Relaxed point defects in Dy5Si2BO13 (P21/m)

Each is one defect in a periodic cell, named by the atoms that it adds and removes. Nearby atoms may have rearranged, and its site needn't be the most stable one. Unless it was free, the lattice is the bulk crystal's, which may come from another functional.

Dy in place of one O atom (B6Dy31O77Si12, charge +2, atomic moments summing to 0.9 μB), loosely relaxed in r2SCAN:
126
Lattice="-9.1554 -6.7213 -0.0571 4.5052 -6.7213 -7.9761 4.6501 -6.7213 8.0333" pbc="T T T"
O -2.879 -12.696 -6.348
O -2.468 -10.267 -5.9
Dy -0.06 -10.077 -5.713
O 1.544 -8.412 -5.5
O 3.927 -9.636 -5.424
O 3.796 -7.058 -5.186
Si -2.636 -11.682 -5.07
O 1.583 -11.432 -4.756
Si 3.018 -8.444 -4.83
O 1.416 -4.88 -4.701
O -1.197 -11.892 -4.338
O -0.537 -15.296 -3.993
O -3.83 -11.701 -3.989
O -0.663 -8.516 -4.006
O -3.359 -8.54 -3.861
O -3.246 -14.876 -3.847
Si 1.573 -11.639 -3.153
O -6.14 -8.607 -3.216
O 3.033 -8.533 -3.206
Si -1.854 -15.161 -3.062
Si 1.486 -4.999 -3.087
O 0.841 -13.077 -2.959
Si -1.941 -8.479 -3.05
O 0.691 -6.356 -2.689
Dy 4.512 -13.449 -2.585
Dy 4.511 -6.723 -2.58
O 3.04 -11.692 -2.482
O 3.003 -5.012 -2.503
O 0.685 -10.55 -2.363
Dy -4.478 -10.133 -2.364
O 0.698 -3.793 -2.361
Dy 4.639 -10.055 -2.335
O -2.083 -7.115 -2.155
O -2.164 -16.467 -2.111
Dy 1.1 -15.045 -1.959
Dy 7.756 -11.842 -1.972
O -2.089 -9.697 -1.968
O -1.553 -14.037 -1.911
Dy -1.164 -11.837 -1.758
Dy 1.181 -8.393 -1.833
Dy -1.165 -5.064 -1.73
O -3.577 -11.988 -1.259
O 5.411 -11.86 -1.142
O -4.477 -8.011 -1.065
O -3.876 -5.165 -1.071
O 4.806 -15.02 -1.013
O 4.923 -8.296 -0.947
O 2.711 -13.879 -0.787
O 2.808 -7.168 -0.753
O 2.865 -16.307 -0.689
O 2.884 -9.564 -0.661
O -6.853 -8.004 -0.47
O -5.531 -10.005 -0.386
B 3.521 -15.025 -0.271
B -5.542 -8.612 -0.19
B 3.607 -8.311 -0.224
Dy -5.756 -6.087 -0.19
O -0.601 -18.654 -0.075
Dy 2.254 -11.7 -0.084
O -0.255 -1.679 -0.054
O 0.138 -15.431 -0.004
Dy -2.19 -15.207 0.038
O 0.063 -11.962 0.03
Dy -2.209 -8.387 0.027
O -0.045 -8.261 -0.047
Dy 2.311 -5.099 -0.023
O 0.077 -5.047 0.033
Dy 1.128 -17.519 0.108
Dy 6.767 -15.069 0.1
B -3.467 -11.94 0.211
B 5.504 -11.807 0.311
B -3.484 -5.074 0.372
O -2.776 -10.634 0.615
O -2.853 -3.8 0.692
O -2.637 -13.06 0.761
O 6.182 -10.54 0.773
O -2.63 -6.215 0.776
O 6.179 -13.006 0.913
O -4.748 -12.011 0.95
O 4.191 -11.802 1.002
O 3.722 -14.982 1.181
O 3.741 -8.263 1.228
O -5.282 -8.1 1.219
Dy -8.036 -8.263 1.595
Dy 1.244 -8.328 1.745
Dy -1.117 -11.735 1.85
Dy 1.241 -14.947 1.867
Dy -1.014 -4.994 1.862
Dy 7.802 -11.825 1.977
O 2.114 -10.393 1.981
O 1.94 -6.208 2.023
O 2.112 -3.633 1.967
O 2.056 -12.96 2.152
Dy -4.547 -10.08 2.156
O -0.583 -9.593 2.339
Dy 4.54 -10.044 2.37
O -2.872 -8.469 2.354
O -0.657 -16.419 2.452
O -2.952 -15.155 2.533
Dy -4.432 -13.44 2.578
Dy 4.58 -13.413 2.575
Dy -4.194 -6.692 2.675
O -0.641 -13.843 2.846
O -0.747 -6.999 2.935
Si 2.057 -4.906 2.99
Si 2.038 -11.605 3.056
Si -1.438 -8.47 3.114
Si -1.48 -15.234 3.192
O -2.911 -11.493 3.31
O -5.623 -11.658 3.616
O 3.442 -11.636 3.859
O 0.735 -11.58 4.003
O 3.85 -8.521 4.007
O 0.915 -4.923 4.125
O 1.137 -8.488 4.152
O -1.557 -8.701 4.715
Si -2.969 -11.799 4.917
Si 2.543 -8.523 4.947
O -3.881 -13.145 5.032
Dy 0.236 -13.496 5.085
O -1.465 -12.056 5.52
Dy 0.014 -10.127 5.692
O -3.756 -10.64 5.756
O 2.524 -7.207 5.909
O 2.453 -9.781 5.99
Dy 5.473 -8.378 6.104

Dy in place of one O atom (B6Dy31O77Si12, charge +4, atomic moments summing to 0.7 μB), relaxed in r2SCAN:
126
Lattice="-9.1554 -6.7213 -0.0571 4.5052 -6.7213 -7.9761 4.6501 -6.7213 8.0333" pbc="T T T"
Dy 2.229 -8.414 -7.945
O -2.631 -13.102 -6.052
O -2.564 -10.565 -5.97
Dy -0.005 -10.124 -5.505
O 1.568 -8.458 -5.443
Dy 0.067 -6.777 -5.419
O 3.853 -7.109 -5.321
O 3.89 -9.736 -5.199
Si -2.602 -11.872 -5.021
Si 3.049 -8.408 -4.785
O 1.531 -5.043 -4.802
O 1.476 -12.022 -4.663
O -1.13 -11.914 -4.314
O -0.976 -8.402 -4.22
O -0.622 -15.133 -3.965
O -3.352 -15.002 -3.777
O -3.625 -11.786 -3.78
O -3.547 -8.262 -3.814
O 3.04 -8.352 -3.164
Si 1.493 -5.069 -3.183
Si 1.416 -11.707 -3.067
Si -2.088 -8.299 -3.08
Si -1.925 -15.139 -3.008
O 0.588 -10.319 -2.898
O 0.662 -6.397 -2.757
O 0.601 -3.77 -2.774
Dy 4.526 -13.429 -2.488
O 2.933 -11.682 -2.495
Dy -4.688 -10.017 -2.537
Dy 4.572 -10.042 -2.536
O 2.957 -5.037 -2.492
Dy -4.624 -6.686 -2.407
Dy 4.509 -6.705 -2.406
Dy -1.572 -11.651 -2.17
O -2.126 -16.477 -2.065
O 0.59 -12.785 -2.095
O -2.158 -9.587 -2.096
O -2.08 -7.067 -2.035
Dy 1.216 -15.282 -1.944
O -1.838 -13.941 -1.887
Dy 1.152 -8.399 -1.797
Dy -1.187 -5.035 -1.805
Dy 1.113 -1.727 -1.813
Dy 7.961 -11.803 -1.703
O -3.7 -11.668 -1.224
O -3.711 -4.992 -1.226
O 5.081 -11.782 -1.032
O -4.322 -8.407 -1.008
O 4.81 -15.076 -0.947
O 4.875 -8.355 -0.941
O -6.353 -9.649 -0.818
O -6.376 -7.214 -0.763
O 2.812 -16.355 -0.738
O 2.703 -13.927 -0.706
O 2.837 -9.557 -0.718
O 2.814 -7.16 -0.66
B -5.627 -8.428 -0.305
B 3.517 -15.106 -0.227
B 3.568 -8.367 -0.197
Dy 2.739 -11.665 -0.109
O 0.058 -18.528 -0.001
Dy -2.384 -15.36 0.023
O 0.06 -15.293 0.014
Dy -0.092 -13.228 0.029
Dy -2.231 -8.362 0.01
O -0.034 -8.383 -0.002
O 0.088 -5.055 -0.014
Dy 2.3 -5.063 0.023
O -0.066 -1.743 0.007
B -3.383 -11.668 0.199
B -3.553 -5.017 0.224
B 5.599 -11.84 0.339
O -2.175 -12.66 0.376
O 6.441 -10.671 0.646
O 6.364 -13.034 0.729
O -2.798 -6.235 0.67
O -2.832 -10.432 0.792
O -2.82 -3.82 0.759
O -4.86 -5.034 0.926
O -4.619 -11.968 0.962
O -5.476 -8.468 1.142
O 3.68 -15.106 1.226
O 4.391 -11.79 1.223
O 3.769 -8.42 1.239
O 1.663 -12.894 1.697
Dy 8.038 -11.809 1.847
Dy 1.223 -8.383 1.788
Dy -1.149 -5.017 1.806
Dy 1.182 -1.722 1.79
Dy 1.358 -15.258 1.957
O 2.135 -3.789 2.043
O 2.174 -10.411 2.083
O 2.149 -6.338 2.103
Dy -1.218 -11.548 2.203
O -0.699 -13.889 2.301
Dy -4.539 -6.77 2.3
O -2.985 -15.141 2.383
Dy -4.56 -10.101 2.377
O -2.947 -8.374 2.438
O -0.624 -9.561 2.631
O -0.622 -7 2.648
Dy 4.497 -6.777 2.63
O -0.651 -16.475 2.725
Dy 4.53 -10.107 2.693
Si 1.888 -11.783 2.917
Si -1.489 -15.112 3.056
Si -1.481 -8.277 3.113
Si 2.058 -5.04 3.093
O -3.037 -11.844 3.255
O 3.274 -12.008 3.746
O -5.655 -11.744 3.781
O 0.592 -11.76 3.897
O 3.848 -8.416 4.051
O 0.846 -5.029 4.133
O 1.164 -8.402 4.234
O -1.551 -14.966 4.673
O -1.532 -8.332 4.735
Si -3.051 -11.852 4.888
Si 2.576 -8.391 5.026
O -3.886 -13.136 5.368
O -3.851 -10.557 5.409
O -1.551 -11.774 5.489
Dy 0.06 -10.059 5.578
O 2.538 -9.685 6.015
O 2.503 -7.09 6.005
Dy -2.265 -11.788 7.924

Dy in place of one O atom (B6Dy31O77Si12, charge -2, atomic moments summing to 0.8 μB), loosely relaxed in r2SCAN:
126
Lattice="-9.1554 -6.7213 -0.0571 4.5052 -6.7213 -7.9761 4.6501 -6.7213 8.0333" pbc="T T T"
O -2.643 -12.968 -6.087
O -2.535 -10.413 -5.929
Dy -0.142 -9.995 -5.738
O 1.547 -8.196 -5.725
O 3.873 -6.995 -5.431
O 3.813 -9.557 -5.332
Si -2.59 -11.748 -4.989
Si 2.96 -8.237 -4.888
O 1.538 -5.059 -4.788
O -1.246 -15.135 -4.561
O -1.158 -11.858 -4.23
O -0.796 -8.307 -4.139
O -3.832 -11.775 -3.981
Si 1.64 -10.683 -3.775
O -3.417 -8.418 -3.782
O 5.73 -8.493 -3.561
O 2.94 -8.034 -3.28
Si 1.479 -5.085 -3.156
Si -1.782 -14.931 -3.005
Si -1.969 -8.376 -3.045
Dy 1.739 -13.167 -2.797
O -0.126 -14.18 -2.623
Dy -4.702 -10.091 -2.633
Dy 4.245 -10.134 -2.612
Dy -4.57 -6.715 -2.567
O 0.63 -6.352 -2.608
Dy -4.572 -13.459 -2.491
O 2.959 -5.078 -2.502
O 0.71 -3.795 -2.528
Dy 4.974 -13.367 -2.422
O 0.816 -11.185 -2.265
O -1.831 -9.653 -2.063
O -2.065 -7.086 -2.054
O -2.377 -13.716 -2.011
Dy 1.095 -8.506 -1.954
O -1.568 -16.184 -1.926
Dy -1.161 -18.435 -1.848
O 3.384 -12.122 -1.835
Dy -7.991 -8.423 -1.81
Dy -1.258 -11.801 -1.736
Dy -1.164 -5.052 -1.723
Dy 0.718 -15.773 -1.271
O 5.776 -11.538 -1.306
O -3.786 -11.624 -1.233
O -4.228 -8.454 -1.152
O -3.735 -5.02 -1.224
O 4.715 -8.512 -1.036
O 4.718 -14.982 -0.945
O -6.306 -9.631 -0.843
O -6.235 -7.206 -0.82
O 2.889 -16.506 -0.706
O 2.639 -9.605 -0.704
O 2.705 -7.215 -0.658
O 2.249 -14.211 -0.59
B -5.504 -8.452 -0.384
B 3.381 -15.139 -0.261
B 3.468 -8.436 -0.284
O 0.179 -17.987 -0.137
O -0.082 -8.543 -0.092
Dy -6.824 -5.175 -0.137
Dy 2.198 -5.032 -0.101
Dy -2.43 -15.064 -0.021
Dy 2.179 -11.745 -0.042
Dy -2.26 -8.409 0.033
Dy -2.129 -1.636 0.027
O -0.053 -11.955 0.092
O -0.009 -5.043 0.103
O 0.047 -1.612 0.084
B -3.609 -11.695 0.195
B 5.763 -11.661 0.16
B -3.554 -5.029 0.213
O -0.321 -15.167 0.477
O 6.634 -12.821 0.526
O -2.916 -12.958 0.645
O -2.797 -10.552 0.718
O -2.804 -6.231 0.705
O -2.836 -3.798 0.701
O 4.418 -11.797 0.835
O 6.372 -10.459 0.806
O -4.911 -11.704 0.922
O -4.858 -5.069 0.929
O -5.264 -8.46 1.02
O 3.611 -15.009 1.174
O 3.755 -8.456 1.162
Dy 1.197 -8.409 1.634
Dy -1.044 -18.369 1.762
Dy 1.245 -15.018 1.938
Dy -1.193 -11.788 1.855
O 2.111 -10.439 2.02
Dy -7.872 -8.403 2.01
O 2.103 -6.37 1.984
Dy -1.243 -5.032 1.975
O 2.041 -3.797 1.957
O 2.138 -12.975 2.106
O -0.635 -7.234 2.344
O -2.925 -15.071 2.403
Dy 4.562 -13.386 2.436
Dy 4.676 -10.09 2.394
Dy -4.545 -6.771 2.352
Dy 4.529 -6.733 2.363
Dy -4.575 -10.092 2.466
O -2.958 -8.503 2.477
O -0.604 -13.755 2.847
O -0.676 -9.787 2.776
O -0.681 -16.46 2.91
Si 1.962 -5.069 2.955
Si 2.084 -11.671 3.078
Si -1.461 -8.396 3.115
Si -1.497 -15.078 3.17
O -3.051 -12.042 3.166
O 3.552 -11.658 3.776
O 3.345 -5.096 3.817
O 0.629 -5.069 3.861
O 4.035 -8.433 3.987
O 0.899 -11.692 4.14
O 1.333 -8.424 4.164
O -1.377 -8.207 4.739
O -1.591 -15.042 4.789
Si -2.993 -11.832 4.764
Si 2.753 -8.461 4.947
O -3.822 -10.459 4.967
O -1.498 -11.738 5.378
Dy 0.038 -10.022 5.521
O -3.773 -12.992 5.577
O 2.639 -9.677 6.027
O 2.708 -7.161 5.96

Dy in place of one O atom (B6Dy31O77Si12, charge -4, atomic moments summing to 0.9 μB), loosely relaxed in r2SCAN:
126
Lattice="-9.1554 -6.7213 -0.0571 4.5052 -6.7213 -7.9761 4.6501 -6.7213 8.0333" pbc="T T T"
O -2.67 -13.031 -6.049
O -2.621 -10.471 -6.026
Dy -0.138 -10.021 -5.769
O 3.723 -9.565 -5.823
O 1.413 -8.248 -5.778
O 3.7 -7.203 -5.401
Si -2.652 -11.76 -5.032
Si 2.759 -8.593 -4.819
O 1.464 -5.199 -4.833
O -1.132 -15.131 -4.397
O -1.185 -11.769 -4.36
O -0.841 -8.321 -4.216
O -3.901 -11.794 -4.034
Si 1.723 -10.681 -3.888
O -3.479 -8.329 -3.847
O 5.594 -8.592 -3.626
Dy 2.627 -13.12 -3.257
O 2.924 -8.102 -3.22
Si 1.464 -5.07 -3.217
Si -2.062 -15.034 -3.091
Si -2.013 -8.427 -3.139
O 0.546 -13.636 -2.977
O 0.685 -3.676 -2.888
Dy -4.607 -10.103 -2.574
O 2.94 -5.009 -2.584
Dy -4.545 -6.735 -2.465
Dy 4.537 -6.718 -2.453
O 0.644 -6.27 -2.512
Dy 4.222 -10.075 -2.404
O -2.212 -13.646 -2.246
O -2.062 -9.785 -2.245
Dy -0.631 -11.8 -2.109
O -2.024 -7.197 -2.062
O -1.546 -16.091 -1.97
Dy -7.973 -8.422 -1.951
Dy -1.101 -18.407 -1.822
Dy -1.18 -5.087 -1.807
Dy 0.961 -15.369 -1.685
Dy 5.021 -13.298 -1.657
O 3.364 -11.891 -1.66
Dy 1.123 -8.451 -1.724
O -4.057 -11.743 -1.177
O -3.666 -5.103 -1.218
O 5.851 -11.302 -1.15
O -4.234 -8.447 -1.032
O 2.738 -14.167 -0.916
O 4.886 -8.397 -0.919
O -6.319 -9.63 -0.849
O -6.266 -7.193 -0.842
O 2.886 -16.534 -0.695
O 4.928 -15.273 -0.687
O 0.247 -10.295 -0.732
O 2.873 -7.091 -0.666
O 2.77 -9.449 -0.599
B -5.563 -8.424 -0.341
B 3.476 -15.243 -0.249
O -0.018 -12.757 -0.154
B 3.601 -8.295 -0.178
Dy -2.116 -8.536 -0.066
Dy -6.899 -5.155 -0.101
Dy 2.26 -5.026 -0.073
O 0.054 -4.746 -0.077
O 0.159 -1.534 -0.058
O 0.06 -18.566 -0.023
Dy -2.187 -15.027 0.005
Dy 2.023 -11.567 -0.022
O -0.023 -7.767 0.079
O -0.048 -15.552 0.196
B -3.684 -11.772 0.191
B -3.519 -5.13 0.227
Dy -1.981 -1.79 0.195
B 5.742 -11.496 0.301
O 6.371 -12.845 0.611
O -2.853 -10.611 0.586
O -2.955 -13.012 0.668
O -2.738 -6.31 0.699
O -2.796 -3.911 0.687
O 4.352 -11.611 0.88
O -4.832 -5.157 0.925
O -4.939 -11.761 1.037
O 6.422 -10.394 0.975
O -5.451 -8.418 1.082
O 3.452 -15.034 1.181
O 3.76 -8.307 1.268
Dy -1.168 -11.863 1.459
Dy -1.123 -5.053 1.737
Dy 1.187 -15.068 1.839
Dy 1.177 -8.323 1.776
Dy 8.061 -11.833 1.918
Dy 1.139 -1.673 1.893
O 2.005 -12.923 1.999
O 2.084 -10.381 2.095
O 1.905 -6.279 2.075
O 1.977 -3.762 2.073
O -0.669 -9.713 2.188
Dy 4.533 -13.384 2.309
O -3.029 -8.522 2.342
Dy -4.66 -10.07 2.39
O -0.729 -13.864 2.512
Dy -4.544 -13.416 2.525
Dy 4.62 -10.046 2.534
Dy -4.533 -6.758 2.508
O -3.003 -15.088 2.608
O -0.869 -7.179 2.785
O -0.712 -16.504 2.859
Si -1.557 -8.654 3.011
O -2.907 -11.711 3.108
Si 2.004 -11.691 3.059
Si 1.903 -5.022 3.11
Si -1.494 -15.13 3.179
O 3.457 -11.771 3.784
O 3.373 -5.03 3.83
O 3.777 -8.391 3.932
O 0.799 -11.698 4.11
O 0.685 -5.061 4.162
O 1.139 -8.406 4.372
O -1.683 -8.919 4.59
Si -2.921 -11.813 4.721
O -1.45 -15.013 4.79
Si 2.62 -8.414 5.033
O -3.772 -13.141 5.108
O -3.811 -10.587 5.283
O -1.495 -11.824 5.474
Dy 0.054 -10.066 5.642
O 2.669 -9.691 6.046
O 2.744 -7.137 6.058

Dy in place of one Si atom (B6Dy31O78Si11, charge -1), relaxed in r2SCAN:
126
Lattice="-9.1554 -6.7213 -0.0571 4.5052 -6.7213 -7.9761 4.6501 -6.7213 8.0333" pbc="T T T"
Dy 2.262 -8.373 -7.921
O -2.436 -10.308 -6.255
O -2.475 -13.182 -6.204
Dy -0.071 -10.102 -5.627
O 3.81 -7.231 -5.584
O 1.529 -8.454 -5.479
O 3.845 -9.787 -5.207
O 1.568 -11.795 -4.783
Dy -2.853 -11.71 -4.806
Si 3.024 -8.437 -4.844
O 1.52 -5.057 -4.682
O -0.784 -15.093 -4.073
O -0.913 -11.77 -4.13
O -0.849 -8.464 -4.139
O -4.725 -11.802 -3.914
O -3.474 -15 -3.807
O -3.503 -8.646 -3.838
Si 1.533 -11.753 -3.164
O 2.987 -8.306 -3.221
Si -2.029 -15.06 -3.054
Si -2.062 -8.496 -3.089
Si 1.383 -5.075 -3.059
O 0.534 -6.407 -2.686
O 0.556 -3.744 -2.655
O 0.78 -10.451 -2.559
Dy -4.617 -6.76 -2.568
O 0.785 -13.035 -2.51
O 3.036 -11.736 -2.526
Dy 4.572 -10.055 -2.457
Dy 4.582 -13.416 -2.437
Dy -4.817 -10.146 -2.378
Dy 4.4 -6.702 -2.288
O -2.173 -7.157 -2.157
O -2.093 -16.37 -2.068
O 2.714 -5.09 -2.138
O -2.048 -13.788 -2.038
O -1.983 -9.725 -2.025
Dy 1.203 -15.108 -1.827
Dy 1.133 -8.409 -1.794
Dy -1.28 -5.064 -1.792
Dy 1.104 -1.687 -1.846
Dy -1.059 -11.773 -1.748
Dy 7.975 -11.734 -1.718
O -3.7 -5.061 -1.287
O -3.744 -11.755 -1.204
O 5.415 -11.735 -1.129
O -4.303 -8.415 -1.05
O 4.918 -15.096 -1.001
O 4.86 -8.424 -0.891
O 2.885 -16.304 -0.772
O -6.325 -7.201 -0.836
O 2.863 -13.885 -0.727
O -6.393 -9.603 -0.73
O 2.818 -9.631 -0.686
O 2.778 -7.231 -0.62
B 3.624 -15.092 -0.268
B -5.595 -8.389 -0.309
B 3.557 -8.446 -0.175
O -0.022 -15.015 -0.056
Dy 2.286 -11.765 -0.061
O 0.015 -18.47 0.033
Dy -2.223 -15.137 0.043
Dy -2.267 -8.417 -0.005
O -0.058 -8.391 0.001
O 0.037 -5.074 -0.029
O -0.045 -1.783 -0.043
O 0.097 -11.736 0.081
Dy 2.211 -5.043 0.071
B -3.522 -11.757 0.237
B -3.518 -5.056 0.161
B 5.576 -11.75 0.314
O -2.746 -6.257 0.617
O -2.764 -3.836 0.633
O -2.767 -12.969 0.704
O -2.774 -10.548 0.706
O 6.318 -12.969 0.785
O 6.323 -10.544 0.796
O -4.805 -5.062 0.869
O -4.826 -11.756 0.966
O 4.286 -11.755 1.05
O -5.354 -8.438 1.117
O 3.844 -15.056 1.155
O 3.721 -8.428 1.267
Dy 1.214 -15.098 1.737
Dy -7.953 -8.416 1.69
Dy 1.208 -8.395 1.788
Dy -1.143 -5.044 1.789
Dy 7.944 -11.784 1.922
Dy -1.114 -11.744 1.862
O 2.086 -13.048 2.049
O 2.075 -10.465 2.039
O 2.102 -6.323 2.095
O 2.094 -3.753 2.095
O -0.684 -16.33 2.373
Dy -4.533 -13.434 2.433
Dy -4.528 -10.06 2.437
Dy -4.589 -6.699 2.384
O -2.97 -15.095 2.454
Dy 4.597 -13.461 2.534
Dy 4.607 -10.088 2.544
O -2.952 -8.374 2.466
O -0.652 -9.675 2.632
O -0.634 -7.076 2.604
O -0.665 -13.768 2.786
Si 2.017 -11.751 3.033
Si -1.481 -15.131 3.105
Si -1.468 -8.363 3.123
Si 2.073 -5.038 3.1
O -2.989 -11.743 3.218
O -5.632 -11.753 3.768
O 3.435 -11.751 3.818
O 0.758 -11.746 4.024
O 3.919 -8.368 4.008
O 0.875 -5.035 4.15
O 1.23 -8.354 4.199
O -1.557 -15.265 4.719
O -1.477 -8.356 4.741
Si -3.003 -11.746 4.841
Si 2.649 -8.381 4.992
O -3.811 -13.04 5.38
O -3.817 -10.447 5.368
O -1.509 -11.753 5.473
Dy 0.072 -10.064 5.522
O 2.555 -9.684 5.962
O 2.625 -7.104 6.012
Dy -2.245 -11.759 7.938

Dy in place of one Si atom (B6Dy31O78Si11, charge -2, atomic moments summing to 0.7 μB), loosely relaxed in r2SCAN:
126
Lattice="-9.1554 -6.7213 -0.0571 4.5052 -6.7213 -7.9761 4.6501 -6.7213 8.0333" pbc="T T T"
Dy 2.276 -8.367 -7.912
O -2.434 -13.227 -6.203
O -2.413 -10.317 -6.244
O 3.794 -7.273 -5.662
Dy -0.092 -10.112 -5.62
O 1.519 -8.462 -5.482
O 3.846 -9.795 -5.164
O 1.595 -11.808 -4.813
Dy -2.927 -11.74 -4.809
Si 3.015 -8.436 -4.85
O 1.476 -5.069 -4.695
O -0.893 -11.77 -4.221
O -0.857 -8.436 -4.16
O -4.897 -11.829 -4.07
O -0.767 -15.099 -4.044
O -3.449 -14.942 -3.792
O -3.473 -8.707 -3.815
Si 1.545 -11.748 -3.197
O 2.992 -8.259 -3.232
Si -2.038 -8.464 -3.075
Si 1.385 -5.082 -3.066
Si -2.014 -15.074 -3.025
O 0.525 -6.404 -2.675
O 0.56 -3.746 -2.664
O 0.787 -13.028 -2.556
O 0.797 -10.424 -2.643
Dy -4.604 -6.772 -2.564
O 3.034 -11.732 -2.527
Dy 4.564 -10.042 -2.462
Dy 4.568 -13.415 -2.443
Dy -4.76 -10.197 -2.429
Dy 4.446 -6.666 -2.32
O -2.22 -7.085 -2.22
O -2.125 -16.417 -2.089
O 2.717 -5.093 -2.147
O -1.956 -13.873 -1.934
Dy -1.13 -11.752 -1.91
O -1.808 -9.586 -1.923
Dy 1.182 -15.093 -1.833
Dy 1.123 -8.411 -1.791
Dy -1.27 -5.054 -1.779
Dy 1.144 -1.711 -1.848
Dy 7.975 -11.746 -1.711
O -3.691 -5.051 -1.291
O -3.824 -11.758 -1.101
O 5.396 -11.74 -1.138
O -4.274 -8.453 -1.073
O 4.913 -15.088 -0.989
O 4.859 -8.407 -0.905
O 2.879 -16.3 -0.768
O -6.286 -7.218 -0.837
O 2.847 -13.88 -0.742
O -6.376 -9.617 -0.721
O 2.814 -9.622 -0.696
O 2.776 -7.223 -0.614
B 3.61 -15.085 -0.269
B -5.559 -8.421 -0.316
B 3.558 -8.426 -0.183
Dy 2.235 -11.758 -0.078
O -0.031 -1.805 -0.065
O 0.023 -18.503 0.041
O -0.004 -15.047 -0.043
O 0.047 -11.711 0.024
Dy -2.254 -8.426 0.024
O -0.039 -8.307 0.025
O 0.068 -5.048 -0.022
Dy -2.219 -15.132 0.058
Dy 2.247 -5.047 0.07
B -3.496 -5.05 0.154
B -3.559 -11.761 0.311
B 5.546 -11.751 0.303
O -2.71 -6.249 0.591
O -2.737 -3.831 0.623
O -2.804 -12.982 0.769
O 6.285 -12.972 0.776
O -2.806 -10.546 0.763
O 6.294 -10.543 0.786
O -4.781 -5.062 0.858
O 4.255 -11.753 1.035
O -4.849 -11.758 1.058
O -5.301 -8.462 1.107
O 3.813 -15.042 1.155
O 3.729 -8.42 1.263
Dy 1.233 -15.119 1.743
Dy -7.948 -8.424 1.676
Dy -1.112 -11.743 1.829
Dy 1.216 -8.377 1.795
Dy -1.118 -5.042 1.791
Dy 7.91 -11.788 1.917
O 2.049 -13.037 2.04
O 2.056 -10.46 2.023
O 2.101 -6.318 2.116
O 2.095 -3.744 2.121
O -0.687 -16.318 2.339
Dy -4.597 -6.695 2.378
O -2.973 -15.109 2.485
Dy 4.581 -13.457 2.522
Dy -4.521 -13.44 2.478
Dy -4.51 -10.053 2.473
Dy 4.591 -10.091 2.533
O -2.947 -8.351 2.482
O -0.658 -9.654 2.582
O -0.626 -7.057 2.655
O -0.663 -13.767 2.801
Si 1.994 -11.74 3.027
Si -1.472 -15.137 3.108
Si -1.462 -8.36 3.13
Si 2.077 -5.032 3.118
O -2.967 -11.729 3.246
O -5.635 -11.757 3.8
O 3.413 -11.738 3.81
O 0.731 -11.722 4.014
O 3.898 -8.382 4.004
O 1.219 -8.366 4.213
O 0.872 -5.034 4.158
O -1.523 -15.292 4.721
O -1.477 -8.392 4.747
Si -2.993 -11.753 4.864
Si 2.64 -8.386 5.001
O -3.8 -13.065 5.366
O -3.818 -10.463 5.4
O -1.509 -11.761 5.516
Dy 0.069 -10.068 5.547
O 2.554 -9.682 5.976
O 2.62 -7.105 6.014
Dy -2.233 -11.769 7.961
